Relaxed crystal structures

B2AsP (R3m), relaxed in r2SCAN+rVV10:
{"group": "R3m", "cell": {"a": 3.291, "c": 16.12}, "sites": [["As", "3a", 0, 0, 0], ["B", "3a", 0, 0, 0.1288], ["P", "3a", 0, 0, 0.5011], ["B", "3a", 0, 0, 0.6221]]}
